Relaxed structures: Zn(0001) on ZnF2(110) (rutile structure)

The metal film is strained to fit the substrate, and the learned potential PET-MAD placed it. DFT then relaxed the substrate's upper half and the film's two nearest planes, with the rest of the film rigid.

The interface (36 F and 62 Zn atoms), relaxed in r2SCAN+rVV10:
98
Lattice="-6.6226 0 0 0 -9.3552 0 0 0 30.3029" pbc="T T F"
F -3.312 -6.24 5.5
F -3.312 -3.122 5.5
F -3.312 -0.003 5.5
F -5.395 -7.797 6.633
Zn -3.312 -7.799 6.641
F -1.228 -7.797 6.632
F -5.395 -4.679 6.633
Zn -3.312 -4.681 6.641
F -1.228 -4.679 6.632
F -5.395 -1.56 6.633
Zn -3.312 -1.562 6.641
F -1.228 -1.56 6.632
Zn -0.001 -6.238 6.827
Zn -0.001 -3.119 6.827
Zn -0.001 -0.001 6.827
F -3.311 -6.238 8.071
F -3.311 -3.119 8.071
F -3.311 -0.001 8.071
F -0.001 -6.237 8.789
F -0.001 -3.119 8.789
F -0.001 0 8.789
F -4.617 -7.796 10.085
F -2.005 -7.796 10.085
Zn 0 -7.796 10.085
Zn -3.311 -6.237 10.085
F -4.617 -4.678 10.085
F -2.005 -4.678 10.085
Zn 0 -4.678 10.085
Zn -3.311 -3.118 10.085
F -4.617 -1.559 10.085
F -2.005 -1.559 10.085
Zn 0 -1.559 10.085
Zn -3.311 0 10.085
F -6.621 -6.236 11.41
F -0.001 -3.118 11.414
F -6.618 0 11.413
F -3.306 -6.237 12.087
F -3.313 -3.106 12.097
F -3.298 -0.011 12.097
Zn -6.606 -9.353 13.414
Zn -3.301 -7.801 13.417
Zn -6.617 -6.235 13.41
Zn -3.31 -4.67 13.416
Zn -0.005 -3.117 13.415
F -5.366 -7.786 13.511
F -1.244 -7.799 13.538
F -5.367 -4.672 13.536
F -1.245 -4.684 13.513
F -5.364 -1.569 13.536
Zn -3.305 -1.557 13.487
F -1.246 -1.546 13.54
F -3.364 -9.326 14.649
F -3.303 -6.234 14.617
F -3.251 -3.143 14.647
Zn -3.314 -6.224 16.838
Zn -3.913 -8.793 16.946
Zn -2.716 -3.656 16.949
Zn -5.716 -7.077 17.105
Zn -0.919 -5.371 17.115
Zn -0.3 -2.828 17.078
Zn -6.325 -0.266 17.086
Zn -1.523 -7.922 17.198
Zn -5.11 -4.528 17.18
Zn -4.523 -1.968 17.243
Zn -2.106 -1.129 17.239
Zn -2.467 -9.059 19.61
Zn -0.049 -8.209 19.564
Zn -4.264 -7.358 19.615
Zn -1.869 -6.511 19.61
Zn -6.075 -5.667 19.563
Zn -3.662 -4.819 19.571
Zn -1.268 -3.969 19.596
Zn -5.478 -3.12 19.613
Zn -3.067 -2.271 19.616
Zn -0.653 -1.414 19.58
Zn -4.869 -0.549 19.617
Zn -3.903 -8.774 21.987
Zn -1.495 -7.924 21.987
Zn -5.709 -7.073 21.987
Zn -3.301 -6.223 21.987
Zn -0.893 -5.372 21.987
Zn -5.107 -4.522 21.987
Zn -2.699 -3.671 21.987
Zn -0.291 -2.821 21.987
Zn -4.505 -1.97 21.987
Zn -2.097 -1.12 21.987
Zn -6.311 -0.269 21.987
Zn -2.498 -9.058 24.358
Zn -0.09 -8.207 24.358
Zn -4.304 -7.357 24.358
Zn -1.896 -6.506 24.358
Zn -6.111 -5.656 24.358
Zn -3.702 -4.805 24.358
Zn -1.294 -3.955 24.358
Zn -5.508 -3.104 24.358
Zn -3.1 -2.254 24.358
Zn -0.692 -1.403 24.358
Zn -4.906 -0.553 24.358

The substrate's slab alone (36 F and 18 Zn atoms), relaxed in r2SCAN+rVV10:
54
Lattice="-6.6226 0 0 0 -9.3552 0 0 0 30.3029" pbc="T T F"
F -3.312 -6.24 5.5
F -3.312 -3.122 5.5
F -3.312 -0.003 5.5
F -5.395 -7.797 6.633
Zn -3.312 -7.799 6.641
F -1.228 -7.797 6.632
F -5.395 -4.679 6.633
Zn -3.312 -4.681 6.641
F -1.228 -4.679 6.632
F -5.395 -1.56 6.633
Zn -3.312 -1.562 6.641
F -1.228 -1.56 6.632
Zn -0.001 -6.238 6.827
Zn -0.001 -3.119 6.827
Zn -0.001 -0.001 6.827
F -3.311 -6.238 8.071
F -3.311 -3.119 8.071
F -3.311 -0.001 8.071
F -0.001 -6.237 8.789
F -0.001 -3.119 8.789
F -0.001 0 8.789
F -4.617 -7.796 10.085
F -2.005 -7.796 10.085
Zn 0 -7.796 10.085
Zn -3.311 -6.237 10.085
F -4.617 -4.678 10.085
F -2.005 -4.678 10.085
Zn 0 -4.678 10.085
Zn -3.311 -3.118 10.085
F -4.617 -1.559 10.085
F -2.005 -1.559 10.085
Zn 0 -1.559 10.085
Zn -3.311 0 10.085
F 0 -6.237 11.38
F 0 -3.119 11.38
F 0 0 11.38
F -3.313 -6.238 12.099
F -3.313 -3.12 12.099
F -3.313 -0.001 12.099
Zn -0.002 -6.237 13.34
Zn -0.002 -3.119 13.34
Zn -0.002 -0.001 13.34
F -5.397 -7.797 13.535
Zn -3.314 -7.798 13.528
F -1.23 -7.797 13.536
F -5.397 -4.678 13.535
Zn -3.314 -4.68 13.528
F -1.23 -4.678 13.536
F -5.397 -1.56 13.535
Zn -3.314 -1.561 13.528
F -1.23 -1.56 13.536
F -3.314 -6.239 14.668
F -3.314 -3.12 14.668
F -3.314 -0.002 14.668

The strained film alone (44 Zn atoms), relaxed in r2SCAN+rVV10:
44
Lattice="-6.6226 0 0 0 -9.3552 0 0 0 30.3029" pbc="T T F"
Zn -3.995 -8.834 16.863
Zn -1.587 -7.984 16.863
Zn -5.802 -7.133 16.863
Zn -3.393 -6.283 16.863
Zn -0.985 -5.433 16.863
Zn -5.199 -4.582 16.863
Zn -2.791 -3.732 16.863
Zn -0.383 -2.881 16.863
Zn -4.597 -2.031 16.863
Zn -2.189 -1.18 16.863
Zn -6.404 -0.33 16.863
Zn -2.561 -9.12 19.328
Zn -0.153 -8.27 19.328
Zn -4.367 -7.42 19.328
Zn -1.959 -6.569 19.328
Zn -6.173 -5.719 19.328
Zn -3.765 -4.868 19.328
Zn -1.357 -4.018 19.328
Zn -5.571 -3.167 19.328
Zn -3.163 -2.317 19.328
Zn -0.755 -1.466 19.328
Zn -4.969 -0.616 19.328
Zn -3.981 -8.822 21.708
Zn -1.573 -7.972 21.708
Zn -5.787 -7.122 21.708
Zn -3.379 -6.271 21.708
Zn -0.971 -5.421 21.708
Zn -5.185 -4.57 21.708
Zn -2.777 -3.72 21.708
Zn -0.369 -2.869 21.708
Zn -4.583 -2.019 21.708
Zn -2.175 -1.168 21.708
Zn -6.389 -0.318 21.708
Zn -2.576 -9.106 24.078
Zn -0.168 -8.255 24.078
Zn -4.383 -7.405 24.078
Zn -1.974 -6.555 24.078
Zn -6.189 -5.704 24.078
Zn -3.78 -4.854 24.078
Zn -1.372 -4.003 24.078
Zn -5.587 -3.153 24.078
Zn -3.178 -2.302 24.078
Zn -0.77 -1.452 24.078
Zn -4.985 -0.601 24.078
